Relaxed crystal structures

RbKS (P-43m), relaxed in r2SCAN:
{"group": "P-43m", "cell": {"a": 7.591}, "sites": [["K", "1a", 0, 0, 0], ["K", "3d", 0.5, 0, 0], ["Rb", "1b", 0.5, 0.5, 0.5], ["Rb", "3c", 0, 0.5, 0.5], ["S", "4e", 0.2434, 0.2434, 0.2434]]}

Rb2K4S3 (Ama2), relaxed in r2SCAN:
{"group": "Ama2", "cell": {"a": 9.727, "b": 14.284, "c": 8.212}, "sites": [["K", "4a", 0, 0, 0.25], ["K", "8c", -0.0031, 0.1281, 0.8651], ["K", "4b", 0.25, 0.2078, 0.1992], ["Rb", "4b", 0.25, 0.0012, 0.573], ["Rb", "4b", 0.25, 0.79, 0.204], ["S", "4b", 0.25, 0.0048, -0.0039], ["S", "8c", -0.0001, 0.1681, 0.4923]]}

Rb3K5S4 (P-43m), relaxed in r2SCAN:
{"group": "P-43m", "cell": {"a": 7.554}, "sites": [["K", "1a", 0, 0, 0], ["K", "3d", 0.5, 0, 0], ["K", "1b", 0.5, 0.5, 0.5], ["Rb", "3c", 0, 0.5, 0.5], ["S", "4e", 0.2462, 0.2462, 0.2462]]}

Cs2K4S3 (P6322), relaxed in r2SCAN:
{"group": "P6_322", "cell": {"a": 9.351, "c": 7.586}, "sites": [["K", "6g", 0.3335, 0, 0], ["K", "2c", "1/3", "2/3", 0.25], ["Cs", "2d", "1/3", "2/3", 0.75], ["Cs", "2b", 0, 0, 0.25], ["S", "6g", 0.6632, 0, 0]]}

Rb2K4S3 (C2/m), relaxed in r2SCAN:
{"group": "C2/m", "cell": {"a": 9.221, "b": 15.961, "c": 9.236, "beta": 109.38}, "sites": [["K", "4i", 0.3728, 0, 0.1202], ["K", "4i", 0.1226, 0, 0.3708], ["K", "8j", 0.1253, 0.1667, 0.8764], ["Rb", "8j", 0.1249, 0.3337, 0.3743], ["S", "4i", 0.2454, 0, 0.752], ["S", "8j", 0.2443, 0.1636, 0.2406]]}

Rb3K7S5 (C2), relaxed in r2SCAN:
{"group": "I2", "cell": {"a": 11.892, "b": 7.521, "c": 11.886, "beta": 90.01}, "sites": [["Rb", "2a", 0, 0, 0], ["Rb", "4c", 0.2993, 0.0094, 0.0973], ["K", "4c", 0.601, 0.0029, 0.1985], ["K", "4c", 0.9001, 0.0027, 0.2994], ["K", "4c", 0.2, 0.0094, 0.4004], ["K", "2a", 0, 0.5017, 0], ["S", "4c", 0.0967, 0.261, 0.2021], ["S", "4c", 0.701, 0.2434, 0.3948], ["S", "2b", 0.5, 0.2673, 0]]}

K2Ba2S3 (I213), relaxed in r2SCAN:
{"group": "I2_13", "cell": {"a": 9.482}, "sites": [["K", "8a", 0.0736, 0.0736, 0.0736], ["Ba", "8a", 0.3132, 0.3132, 0.3132], ["S", "12b", 0.3923, 0, 0.25]]}

K2Pt3S4 (Fddd), relaxed in r2SCAN:
{"group": "Fddd", "origin": 2, "cell": {"a": 6.316, "b": 10.961, "c": 24.872}, "sites": [["K", "16g", 0.125, 0.125, 0.55], ["Pt", "8a", 0.125, 0.125, 0.125], ["Pt", "16g", 0.125, 0.125, 0.3741], ["S", "32h", 0.1196, 0.2918, 0.0651]]}
